Relaxed structures from a DFT study of interstitial H near the interface of HfO2/SiO2 on Si(110)

They can include metastable forms and reference structures, such as a clean host or a free molecule. Learned potentials proposed many of the starting structures, and made any amorphous part.

A periodic cell (H5Hf34O130Si122, charge +1), relaxed in r2SCAN:
291
Lattice="10.8885 0 0 0 11.549 0 -0.6497 0.8591 35.8661" pbc="T T T"
Si 2.385 5.819 0.139
Si 7.998 5.986 0.215
Si 6.692 7.963 0.243
Si 2.505 9.843 0.235
Si 6.734 3.942 0.298
Si 1.167 7.875 0.294
Si 7.899 10.015 0.347
Si 6.487 0.347 0.521
Si 8.072 2.041 0.534
Si 2.578 2.107 0.45
Si 1.093 3.91 0.514
Si 1.209 0.212 0.55
Si 3.909 5.946 2.056
Si 5.341 4.057 2.237
Si 9.316 5.957 2.226
Si 5.288 7.891 2.167
Si 3.87 9.783 2.199
Si 10.709 7.889 2.259
Si 9.318 9.828 2.269
Si 5.163 0.188 2.391
Si 10.737 0.159 2.435
Si 9.413 2.09 2.423
Si 3.922 2.167 2.356
Si 10.682 4.039 2.424
Si 2.58 5.973 4.097
Si 6.603 7.876 4.147
Si 6.627 0.17 4.232
Si 2.531 2.147 4.249
Si 6.645 4.061 4.201
Si 7.998 5.981 4.179
Si 1.175 7.875 4.188
Si 2.552 9.78 4.177
Si 7.98 9.791 4.207
Si 1.233 0.175 4.282
Si 7.967 2.108 4.26
Si 1.194 4.078 4.288
Si 5.268 0.189 6.141
Si 10.714 0.184 6.147
Si 3.924 2.128 6.143
Si 5.276 4.055 6.117
Si 3.904 5.97 6.082
Si 9.349 5.979 6.118
Si 5.271 7.881 6.089
Si 10.732 7.883 6.136
Si 3.923 9.802 6.111
Si 9.351 9.801 6.138
Si 9.358 2.121 6.174
Si 10.714 4.06 6.207
Si 6.631 4.048 8.048
Si 7.983 5.98 8.031
Si 6.603 7.885 8.025
Si 1.22 11.737 8.021
Si 6.625 0.199 8.061
Si 2.568 2.127 8.067
Si 7.993 2.126 8.103
Si 1.204 4.046 8.13
Si 2.574 5.96 8.06
Si 1.222 7.897 8.052
Si 2.578 9.816 8.056
Si 7.969 9.804 8.061
Si 9.408 5.996 9.901
Si 10.694 11.729 9.865
Si 3.89 2.138 10.02
Si 9.401 2.123 10.012
Si 5.307 4.028 9.999
Si 3.914 5.932 10.03
Si -0.142 7.917 9.963
Si 5.247 7.885 9.957
Si 3.909 9.826 10.025
Si 9.348 9.816 9.974
Si 5.267 11.753 9.981
Si -0.165 4.073 10.065
Si 1.123 11.736 11.75
Si 6.852 4.024 11.807
Si 8.091 5.998 11.803
Si 6.703 7.878 11.793
Si 2.369 2.173 11.857
Si 1.242 7.873 11.873
Si 8.033 9.825 11.945
Si 6.67 11.774 11.86
Si 8.112 2.061 11.986
Si 2.547 5.946 11.991
Si 2.522 9.848 11.966
Si 1.03 4.076 12.123
Si 5.373 4.103 13.535
Si 5.155 0.444 13.614
Si 3.829 2.346 13.612
Si 5.387 8.009 13.696
Si 4.101 9.928 13.742
Si -0.122 11.715 13.706
Si 4.068 6.011 13.81
Si 9.287 6.005 13.811
Si -0.069 7.793 13.786
Si 9.492 9.695 13.846
Si 9.237 1.906 14.116
Si 10.454 4.002 14.152
O 1.247 11.853 14.683
H 5.867 0.71 14.868
H 8.295 6.222 14.904
O 6.345 8.338 15.001
O 3.291 2.782 15.154
O 5.641 3.958 15.211
O 0.859 7.818 15.188
O 3.508 5.481 15.31
O 8.755 9.353 15.299
O 8.265 1.485 15.421
O 3.846 9.723 15.375
O 0.275 4.243 15.663
Si 4.116 4.038 15.849
Si 7.276 9.245 15.947
O 6.843 10.803 16.142
Si 1.262 11.54 16.253
O 0.434 10.159 16.424
Si 7.626 0.596 16.632
Si 0.942 8.627 16.572
Si 3.453 9.922 16.902
O 0.513 1.16 17.024
O 2.702 11.362 16.958
Si -0.095 4.52 17.195
O 2.431 8.687 17.213
O 9.435 5.403 17.374
O 7.207 8.531 17.391
O 4.076 3.938 17.451
O 6.565 1.441 17.553
O -0.027 8.005 17.683
O 8.796 11.646 17.66
O 1.102 5.268 18.004
O 10.453 3.192 18.055
O 4.545 9.933 18.104
Si 0.512 1.95 18.402
Si 8.675 5.777 18.724
O 7.08 5.901 18.686
O 1.978 2.322 19.018
Si 6.55 1.835 19.127
O 9.006 7.355 19.175
Hf 6.883 7.956 19.201
Si 10.514 8.013 19.235
O 7.342 3.198 19.378
Hf 3.69 3.743 19.353
Hf 9.177 11.165 19.498
Si 1.28 5.555 19.61
O -0.076 1.041 19.657
O 4.799 7.928 19.694
Si 4.245 9.502 19.654
O 5.043 2.08 19.782
O 2.864 5.601 19.873
O 7.312 0.645 19.994
O 0.6 6.986 20.009
O 10.432 9.47 19.954
O 7.771 9.621 19.975
O 9.032 5.015 20.116
O 2.756 9.827 20.144
O 0.617 4.348 20.463
O 5.049 4.803 20.526
O 5.254 10.163 20.737
Hf 7.024 4.595 20.75
Hf 1.667 1.509 21.061
O 6.713 6.745 21.059
O 3.034 2.995 21.164
Hf 4.502 6.662 21.439
Hf 6.93 10.807 21.579
O 9.099 11.317 21.562
O 3.215 12.064 21.796
Hf 10.132 4.617 21.902
Hf 4.619 2.136 22.007
O 9.491 7.556 22.013
O 3.124 8 22.047
O 0.764 11.249 22.014
O 6.422 3.091 22.085
Hf 10.038 9.46 22.186
Hf 2.528 10.02 22.151
O 8.127 5.054 22.572
O 9.453 2.849 22.702
O 5.686 12.019 22.66
O 1.032 2.212 22.823
O 3.424 5.609 22.849
Hf 7.755 7.184 22.849
O 7.83 9.371 22.8
O 0.514 5.604 22.912
O 0.959 8.796 22.903
O 5.638 7.5 23.126
Hf 10.232 0.911 23.19
Hf 1.774 6.998 23.475
O 3.785 2.895 23.771
Hf 7.602 2.975 23.758
O 3.807 10.073 23.781
O 8.266 0.941 23.86
O 9.928 10.445 23.959
O 6.004 4.724 24.447
Hf 4.024 4.872 24.596
Hf 4.864 8.519 24.65
Hf 4.96 11.74 24.612
O 6.114 1.9 24.795
Hf 1.922 2.341 24.774
O 8.41 6.868 24.75
O 3.337 7.2 24.844
O 6.246 10.18 24.765
O 0.179 1.158 25.008
Hf 8.23 10.682 24.962
O 3.141 0.778 25.291
O 2.081 4.308 25.282
O 0.64 6.752 25.303
O 7.986 3.584 25.651
Hf 7.225 5.552 25.997
O 5.871 7.132 26
Hf 9.875 7.582 26.175
O 0.011 9.271 26.346
O 8.255 9.137 26.509
O 8.823 11.76 26.452
Hf 6.42 2.481 26.728
O 3.852 5.495 26.676
O 4.617 9.327 26.719
O 5.355 11.849 26.69
O 1.633 2.053 26.861
Hf 1.655 5.738 26.866
Hf -0.108 11.891 26.983
O 4.387 2.647 27.124
H 8.784 9.629 27.166
O 8.627 6.227 27.308
Hf 3.26 0.831 27.424
O 6.203 4.412 27.358
O 0.102 4.527 27.527
Hf 4.508 7.386 27.504
O 1.785 10.944 27.526
O 2.52 7.612 27.589
O 0.062 7.139 27.912
Hf 1.1 9.046 28.09
Hf 5.715 10.321 28.095
O -0.427 1.618 28.391
Hf 4.35 4.231 28.404
O 6.733 1.846 28.535
O 2.411 4.536 28.47
O 10.216 10.36 28.488
Hf 0.975 2.987 28.645
Hf 9.755 5.602 28.932
O 5.573 8.545 28.962
O 4.322 11.362 29.04
O 4.859 6.099 29.068
O 2.661 1.803 29.243
O 7.799 11.278 29.353
O 8.23 4.552 29.681
Si 9.269 10.578 29.772
Si 7.223 1.19 29.905
O 1.524 8.932 30.037
O 0.163 4.279 30.101
O 8.727 9.168 30.246
O 4.631 3.308 30.295
O 9.678 6.804 30.498
O 8.316 2.122 30.606
Hf 4.049 1.182 30.654
Hf 5.298 7.171 30.713
O 5.981 0.89 30.884
O 10.064 11.437 30.854
Si 8.144 3.692 31.039
O 7.155 7.342 31.234
Si 8.679 7.858 31.183
O 3.864 8.382 31.19
Si 2.26 8.441 31.389
O 0.345 2.219 31.56
Si 0.024 3.82 31.671
Si 5.153 4.012 31.713
O 6.753 3.86 31.835
O 4.756 5.552 31.761
O 1.747 6.964 31.841
Si -0.376 0.836 32.075
O 9.36 4.041 32.069
O 3.185 11.757 32.091
O 1.08 4.577 32.626
O 1.979 9.424 32.638
O 9.082 8.361 32.664
O 4.403 2.993 32.767
O 9.19 1.146 32.933
O 0.714 11.635 32.972
Si 1.255 6.132 33.128
Si 2.17 10.957 33.088
O -0.223 6.553 33.605
Si 9.583 7.663 34.02
Si 4.34 2.987 34.419
O 2.24 6.363 34.417
Si 8.953 1.156 34.522
O 2.641 10.948 34.644
O 8.372 6.915 34.787
O 2.798 3.014 34.895
O 5.112 4.348 34.878
O -0.617 8.795 34.947
H 5.133 8.82 34.92
O 8.197 11.322 34.923
O 5.032 1.629 34.977
O 8.143 2.493 34.95
O -0.475 1.255 35.166
H -0.508 4.592 35.245

A periodic cell (H5Hf34O130Si122, charge +1), relaxed in r2SCAN:
291
Lattice="10.8885 0 0 0 11.549 0 -0.6497 0.8591 35.8661" pbc="T T T"
Si 2.397 5.864 0.15
Si 8.011 6.013 0.229
Si 6.691 7.978 0.248
Si 6.758 3.962 0.301
Si 1.18 7.92 0.306
Si 2.548 9.87 0.269
Si 7.895 10.03 0.331
Si 6.491 0.373 0.504
Si 8.096 2.046 0.483
Si 2.573 2.139 0.459
Si 1.102 3.95 0.512
Si 1.223 0.229 0.554
Si 3.923 5.966 2.062
Si 5.358 4.074 2.241
Si 9.328 5.982 2.235
Si 5.298 7.911 2.177
Si 3.887 9.807 2.233
Si 10.715 7.918 2.263
Si 9.319 9.854 2.26
Si 5.181 0.213 2.388
Si 10.753 0.174 2.439
Si 9.426 2.104 2.391
Si 3.931 2.188 2.357
Si 10.688 4.061 2.421
Si 2.587 5.989 4.098
Si 6.638 0.193 4.233
Si 7.984 2.126 4.242
Si 6.657 4.077 4.205
Si 8.007 6 4.185
Si 1.184 7.894 4.193
Si 6.614 7.895 4.153
Si 2.56 9.8 4.198
Si 7.988 9.811 4.204
Si 1.241 0.194 4.291
Si 2.541 2.165 4.252
Si 1.2 4.094 4.287
Si 5.277 0.206 6.142
Si 3.931 2.144 6.146
Si 5.285 4.07 6.12
Si 3.911 5.984 6.082
Si 9.357 5.994 6.123
Si 5.277 7.896 6.09
Si 10.74 7.899 6.14
Si 3.933 9.819 6.124
Si 9.358 9.816 6.136
Si 10.72 0.2 6.152
Si 9.365 2.137 6.167
Si 10.722 4.074 6.207
Si 1.226 0.201 8.025
Si 7.99 5.992 8.035
Si 6.609 7.896 8.025
Si 6.631 0.212 8.062
Si 2.573 2.139 8.068
Si 8 2.139 8.098
Si 1.209 4.058 8.132
Si 6.637 4.06 8.052
Si 2.579 5.971 8.06
Si 1.228 7.909 8.057
Si 2.584 9.829 8.066
Si 7.975 9.816 8.059
Si 9.413 6.006 9.906
Si 10.697 11.737 9.867
Si 3.895 2.147 10.02
Si 9.405 2.132 10.011
Si 5.312 4.036 10.002
Si 3.918 5.939 10.028
Si -0.137 7.927 9.97
Si 5.25 7.893 9.953
Si 3.914 9.835 10.033
Si 9.351 9.824 9.974
Si 5.272 11.763 9.983
Si -0.162 4.082 10.067
Si 6.856 4.029 11.811
Si 8.092 6.004 11.807
Si 6.702 7.884 11.787
Si 1.125 11.742 11.751
Si 2.369 2.179 11.851
Si 1.246 7.879 11.882
Si 8.033 9.831 11.942
Si 6.674 11.782 11.864
Si 8.118 2.068 11.987
Si 2.547 5.95 11.986
Si 2.526 9.855 11.975
Si 1.03 4.081 12.128
Si 5.37 4.107 13.535
Si 5.158 0.452 13.619
Si 3.828 2.349 13.605
Si 5.379 8.013 13.685
Si -0.121 11.715 13.706
Si 4.065 6.015 13.804
Si 9.287 6.005 13.816
Si -0.068 7.792 13.795
Si 9.494 9.695 13.84
Si 4.102 9.937 13.754
Si 9.239 1.905 14.12
Si 10.456 4.003 14.165
O 1.247 11.843 14.683
H 5.867 0.728 14.872
H 8.294 6.224 14.907
O 6.352 8.328 14.979
O 3.277 2.787 15.14
O 5.627 3.962 15.212
O 0.839 7.818 15.207
O 3.495 5.487 15.3
O 8.759 9.346 15.29
O 8.259 1.476 15.413
O 3.855 9.736 15.387
O 0.273 4.244 15.677
Si 4.098 4.042 15.842
Si 7.278 9.232 15.931
O 6.84 10.789 16.122
Si 1.247 11.543 16.257
O 0.418 10.163 16.431
Si 7.617 0.583 16.623
Si 0.926 8.633 16.589
Si 3.444 9.931 16.912
O 0.487 1.169 17.006
O 2.685 11.367 16.968
Si -0.111 4.518 17.209
O 2.423 8.694 17.213
O 4.042 3.938 17.441
O 9.43 5.416 17.372
O 7.204 8.502 17.364
O 6.537 1.419 17.529
O -0.039 8.02 17.71
O 8.779 11.642 17.658
O 1.084 5.254 18.036
O 10.414 3.191 18.06
O 4.535 9.941 18.116
Si 0.465 1.939 18.399
Si 8.659 5.769 18.724
O 7.064 5.882 18.666
O 1.928 2.322 19.012
Si 6.522 1.802 19.107
O 8.984 7.344 19.192
Hf 6.857 7.943 19.176
Hf 3.639 3.729 19.339
Si 10.487 8.015 19.26
O 7.324 3.16 19.358
Hf 9.124 11.138 19.505
O -0.114 1.02 19.646
Si 1.26 5.564 19.637
O 5.007 2.066 19.744
O 4.772 7.908 19.667
Si 4.223 9.486 19.659
O 2.85 5.607 19.879
O 7.71 9.618 19.922
O 7.254 0.611 19.986
O 0.586 6.998 20.031
O 10.378 9.452 20.002
O 9.011 4.996 20.107
O 2.722 9.787 20.128
O 0.597 4.389 20.526
O 5.024 4.773 20.504
Hf 7.004 4.554 20.724
O 5.213 10.12 20.773
O 6.687 6.729 21.032
Hf 1.614 1.472 21.055
O 2.995 2.962 21.139
Hf 4.476 6.632 21.389
Hf 6.909 10.759 21.612
O 9.035 11.295 21.556
O 3.177 12.028 21.771
Hf 4.603 2.095 21.933
Hf 10.095 4.687 21.947
O 3.08 7.96 22.039
O 0.722 11.207 21.995
O 6.393 3.061 22.07
O 9.524 7.453 22.12
Hf 2.475 10.003 22.128
Hf 9.985 9.441 22.264
O 8.062 5.029 22.532
O 5.655 12.013 22.633
O 9.446 2.897 22.711
O 7.794 9.231 22.67
O 1.012 2.17 22.813
O 3.399 5.577 22.803
Hf 7.709 7.121 22.819
O 0.498 5.583 23.049
O 0.939 8.785 22.968
O 5.588 7.399 23.126
Hf 10.13 0.892 23.213
Hf 1.794 6.994 23.465
O 3.779 2.87 23.711
Hf 7.579 2.92 23.756
O 3.76 10.03 23.76
O 8.218 0.975 23.876
O 9.824 10.528 23.927
O 5.998 4.674 24.461
Hf 4.03 4.794 24.498
Hf 4.849 8.508 24.614
O 6.24 10.138 24.647
Hf 4.936 11.703 24.562
Hf 1.897 2.297 24.708
O 6.062 1.869 24.83
O 8.331 6.618 24.756
O 3.31 7.123 24.885
O 0.169 1.199 25.009
O 2.089 4.276 25.223
O 3.101 0.785 25.253
O 0.686 6.827 25.443
Hf 8.226 10.559 25.366
O 7.965 3.508 25.673
O 9.513 9.097 25.896
Hf 7.111 5.424 26.044
O 5.874 7.102 26.025
Hf 9.741 7.254 26.075
O 8.865 12.044 26.466
O 3.939 5.385 26.635
O 4.45 9.232 26.606
O 5.211 11.803 26.629
Hf 6.492 2.305 26.764
Hf 1.809 5.629 26.752
O 1.601 2.105 26.884
Hf -0.134 12.141 27.026
O 7.342 9.926 27.093
O 4.435 2.574 27.199
Hf 3.269 0.851 27.406
O 8.562 6.14 27.38
Hf 4.434 7.34 27.444
O 1.765 10.897 27.354
O 6.283 4.229 27.468
O 0.148 4.816 27.593
O 2.363 7.515 27.638
Hf 5.68 10.224 27.92
O -0.33 7.716 28.127
Hf 1.272 9.163 28.264
O -0.465 1.841 28.449
Hf 4.433 4.177 28.44
O -0.463 10.497 28.432
O 6.814 1.505 28.524
O 2.479 4.539 28.455
H 9.878 8.213 28.638
Hf 1.071 3.05 28.718
O 5.304 8.505 28.929
Hf 9.678 5.546 29.035
O 4.911 6.067 29.008
O 4.257 11.447 29.019
O 2.616 1.843 29.288
O 8.057 11.213 29.734
O 8.194 4.521 29.779
Si 9.551 10.624 29.81
Si 7.299 1.075 29.994
O 0.163 4.295 30.142
O 1.82 9.065 30.086
O 9.317 9.077 30.167
O 4.721 3.269 30.308
Hf 4.097 1.13 30.622
O 9.691 6.685 30.632
Hf 5.364 7.219 30.628
O 8.327 2.115 30.651
O 6.014 0.842 30.934
O -0.432 11.427 30.867
O 7.23 7.609 30.995
Si 8.152 3.645 31.142
Si 8.797 7.91 31.171
O 4.013 8.378 31.404
Si 2.419 8.491 31.51
O 0.442 2.269 31.641
Si 0.055 3.849 31.724
Si 5.195 4.012 31.728
O 4.88 5.57 31.681
O 1.775 7.04 31.84
O 6.781 3.814 31.958
Si -0.21 0.849 32.137
O 9.39 4.017 32.136
O 3.283 11.74 32.124
O 1.105 4.655 32.638
O 9.051 8.413 32.678
O 2.013 9.472 32.71
O 4.373 3.072 32.786
O 9.283 1.064 32.911
Si 1.27 6.208 33.135
O 0.86 11.736 33.124
Si 2.291 10.998 33.171
O -0.212 6.633 33.587
Si 9.586 7.724 34.035
Si 4.33 3.042 34.431
O 2.252 6.439 34.419
Si 8.962 1.132 34.494
O 2.773 10.945 34.72
O 8.389 6.958 34.798
O 8.136 2.477 34.882
O 2.787 3.059 34.903
O 5.104 4.398 34.898
H 5.135 8.82 34.924
O 8.184 11.311 34.89
O 5.021 1.677 34.975
O -0.603 8.855 34.951
O -0.502 1.26 35.204
H -0.492 4.639 35.236

A periodic cell (H5Hf34O130Si122, charge -1), relaxed in r2SCAN:
291
Lattice="10.8885 0 0 0 11.549 0 -0.6497 0.8591 35.8661" pbc="T T T"
Si 2.389 5.844 0.131
Si 2.538 9.842 0.215
Si 8.012 5.99 0.287
Si 1.161 7.899 0.309
Si 6.707 7.969 0.254
Si 7.893 10.036 0.325
Si 6.751 3.958 0.35
Si 1.228 0.216 0.524
Si 6.484 0.38 0.506
Si 8.097 2.044 0.493
Si 2.574 2.133 0.456
Si 1.093 3.937 0.52
Si 3.913 5.96 2.061
Si 5.295 7.906 2.176
Si 3.873 9.799 2.207
Si 5.343 4.066 2.273
Si 9.328 5.976 2.281
Si 10.717 7.91 2.283
Si 9.322 9.851 2.26
Si 5.173 0.204 2.39
Si 10.771 0.162 2.431
Si 9.435 2.091 2.397
Si 3.92 2.177 2.369
Si 10.69 4.053 2.436
Si 2.586 5.987 4.106
Si 6.632 0.186 4.236
Si 7.984 2.117 4.245
Si 6.654 4.071 4.226
Si 8 5.997 4.216
Si 1.183 7.893 4.21
Si 6.608 7.894 4.16
Si 2.565 9.795 4.194
Si 7.989 9.809 4.208
Si 1.239 0.185 4.298
Si 2.538 2.157 4.266
Si 1.2 4.089 4.301
Si 5.283 4.066 6.138
Si 3.909 5.984 6.092
Si 9.354 5.994 6.146
Si 5.278 7.896 6.104
Si 3.93 9.818 6.129
Si 9.352 9.815 6.149
Si 5.278 0.204 6.151
Si 10.718 0.197 6.161
Si 3.928 2.14 6.159
Si 9.361 2.134 6.175
Si 10.719 4.073 6.22
Si 10.738 7.899 6.158
Si 1.221 0.201 8.037
Si 6.605 7.899 8.044
Si 6.628 0.213 8.075
Si 2.571 2.139 8.082
Si 8 2.139 8.11
Si 1.206 4.06 8.146
Si 6.633 4.061 8.069
Si 2.579 5.973 8.072
Si 7.987 5.994 8.055
Si 1.225 7.913 8.075
Si 2.584 9.832 8.074
Si 7.973 9.818 8.078
Si 9.414 6.011 9.921
Si 10.698 11.74 9.883
Si 3.888 2.149 10.037
Si 9.405 2.136 10.024
Si 5.308 4.04 10.018
Si 3.913 5.946 10.044
Si -0.137 7.934 9.99
Si 5.247 7.9 9.975
Si 3.906 9.84 10.048
Si 9.347 9.829 9.997
Si 5.268 11.766 9.996
Si -0.16 4.086 10.084
Si 6.862 4.035 11.816
Si 8.088 6.018 11.813
Si 6.699 7.896 11.81
Si 1.117 11.744 11.774
Si 2.363 2.183 11.87
Si 1.235 7.89 11.91
Si 6.671 11.786 11.875
Si 8.12 2.068 11.999
Si 2.544 5.964 12.005
Si 8.035 9.838 11.972
Si 2.525 9.861 11.996
Si 1.027 4.09 12.149
Si 5.372 4.123 13.53
Si 5.159 0.46 13.631
Si 3.835 2.362 13.613
Si 5.399 8.034 13.728
Si -0.123 11.714 13.736
Si 4.076 6.035 13.814
Si 9.274 6.022 13.823
Si -0.077 7.809 13.832
Si 4.107 9.947 13.777
Si 9.475 9.704 13.896
Si 9.235 1.909 14.141
Si 10.427 4.015 14.173
O 1.258 11.825 14.687
H 5.883 0.713 14.879
H 8.269 6.232 14.903
O 6.363 8.367 15.013
O 3.29 2.806 15.139
O 5.638 3.977 15.195
O 0.835 7.839 15.231
O 3.506 5.495 15.295
O 8.749 9.351 15.339
O 8.251 1.496 15.418
O 3.877 9.742 15.403
O 0.205 4.271 15.681
Si 4.117 4.056 15.857
Si 7.27 9.255 16.021
O 6.856 10.828 16.162
Si 1.272 11.555 16.275
O 0.437 10.18 16.459
Si 0.939 8.646 16.627
Si 7.649 0.615 16.676
Si 3.471 9.935 16.939
O 0.549 1.22 16.986
O 2.716 11.374 16.963
Si -0.215 4.526 17.218
O 2.446 8.699 17.213
O 4.086 3.961 17.439
O 9.311 5.402 17.362
O 7.177 8.531 17.438
O 6.596 1.482 17.571
O 8.846 11.675 17.648
O -0.002 8.027 17.749
O 10.362 3.168 18.03
O 0.953 5.285 18.028
O 4.557 9.949 18.131
Si 0.509 1.991 18.389
Si 8.62 5.823 18.747
O 7.031 5.975 18.743
O 1.958 2.423 18.978
Si 6.576 1.902 19.153
O 8.999 7.393 19.185
Hf 6.887 8.033 19.335
Si 10.514 8.015 19.306
O 7.314 3.294 19.373
Hf 3.698 3.808 19.369
Hf 9.199 11.166 19.517
O -0.033 1.047 19.625
Si 1.19 5.498 19.642
O 4.787 7.937 19.728
Si 4.287 9.525 19.701
O 5.053 2.12 19.778
O 2.776 5.557 19.801
O 7.816 9.719 19.916
O 7.366 0.73 20.005
O 10.456 9.461 20.029
O 9.018 5.064 20.122
O 0.56 6.95 20.072
O 2.791 9.839 20.167
O 0.527 4.311 20.516
O 5.028 4.912 20.55
O 5.362 10.164 20.721
Hf 7.01 4.691 20.783
Hf 1.614 1.571 21.072
O 3.009 3.042 21.132
O 6.769 6.874 21.13
Hf 4.617 6.753 21.545
O 9.139 11.347 21.542
Hf 6.991 10.927 21.657
O 3.163 0.558 21.775
Hf 4.603 2.189 21.974
Hf 10.067 4.721 21.986
O 0.738 11.279 22.027
O 6.393 3.138 22.086
O 3.207 8.059 22.148
O 9.53 7.482 22.174
Hf 2.462 10.075 22.152
Hf 9.997 9.469 22.296
O 8.056 5.105 22.543
O 7.835 9.386 22.631
O 5.595 12.079 22.599
O 0.996 2.247 22.816
O 9.423 2.944 22.798
O 3.47 5.634 22.841
O 0.589 5.584 22.946
O 0.964 8.79 22.922
Hf 10.142 0.932 23.228
Hf 7.872 7.198 23.178
O 5.713 7.398 23.243
Hf 1.805 7.005 23.488
O 8.126 0.897 23.691
O 3.766 2.917 23.742
Hf 7.547 2.931 23.803
O 3.682 10.089 23.794
O 9.936 10.561 23.982
O 6.016 4.578 24.524
O 6.155 10.193 24.522
Hf 4.853 11.755 24.525
Hf 4.052 4.851 24.573
Hf 4.798 8.555 24.601
Hf 1.869 2.374 24.744
O 6.043 1.846 24.831
O 8.592 6.046 24.821
O 8.629 8.458 24.844
O 3.329 7.14 24.906
O 0.134 1.289 25.006
Hf 8.142 10.442 25.099
O 3.041 0.814 25.229
O 2.09 4.339 25.268
O 0.644 6.782 25.344
O 7.942 3.333 25.759
O 5.943 6.988 25.992
Hf 7.194 5.322 26.125
Hf 9.747 7.316 26.082
O 8.899 11.84 26.301
H -0.206 9.093 26.372
O 4.579 9.211 26.554
O 5.153 11.747 26.573
O 3.917 5.382 26.665
Hf 6.426 2.208 26.784
Hf 1.718 5.705 26.838
O 1.596 2.08 26.867
O 7.417 9.813 26.922
Hf -0.176 12.037 26.976
O 4.398 2.505 27.251
O 1.698 10.845 27.306
Hf 3.187 0.752 27.392
O 8.541 6.222 27.417
Hf 4.518 7.332 27.407
O 6.285 4.106 27.537
O 0.106 4.631 27.546
O 2.484 7.547 27.567
Hf 5.831 10.255 27.864
O -0.079 7.274 27.986
Hf 1.058 9.003 28.106
O 6.789 1.104 28.416
O -0.507 1.748 28.399
Hf 4.378 4.17 28.408
O 2.426 4.539 28.473
O 10.35 10.453 28.455
Hf 0.992 3.008 28.644
O 5.43 8.524 28.872
Hf 9.775 5.648 28.98
O 4.938 6.056 28.99
O 4.235 11.379 28.984
O 2.557 1.777 29.26
O 8.238 4.574 29.698
Si 9.58 10.564 29.874
O 8.052 11.096 29.878
Si 7.276 0.968 29.96
O 1.667 8.933 29.979
O 0.18 4.275 30.125
O 4.649 3.25 30.294
O 9.449 9.063 30.363
Hf 4.046 1.08 30.534
O 8.267 2.115 30.481
Hf 5.381 7.239 30.565
O 9.721 6.621 30.724
O 5.976 0.85 30.898
O -0.4 11.465 30.86
Si 8.144 3.65 31.003
O 7.247 7.609 30.97
Si 8.819 7.854 31.206
O 3.944 8.361 31.266
Si 2.344 8.458 31.373
O 4.899 5.583 31.649
O 0.465 2.271 31.687
Si 0.034 3.842 31.69
Si 5.19 4.018 31.671
O 6.777 3.792 31.849
O 1.768 7.005 31.843
Si -0.2 0.856 32.136
O 9.356 3.946 32.069
O 3.251 11.747 32.105
O 1.971 9.46 32.592
O 1.049 4.642 32.663
O 4.398 3.135 32.809
O 8.943 8.308 32.765
O 9.273 1.077 32.898
Si 1.269 6.189 33.127
Si 2.26 10.959 33.104
O 0.834 11.717 33.16
O -0.178 6.64 33.669
Si 9.564 7.674 34.084
Si 4.339 3.076 34.426
O 2.265 6.401 34.426
Si 8.948 1.151 34.47
O 2.754 10.855 34.668
O 8.114 2.487 34.886
O 2.797 3.08 34.919
O 8.432 6.857 34.906
H 5.148 8.792 34.935
O 8.176 11.329 34.891
O 5.016 1.703 34.992
O 5.098 4.42 34.956
O 10.222 8.838 35.006
O -0.534 1.289 35.22
H -0.515 4.609 35.261
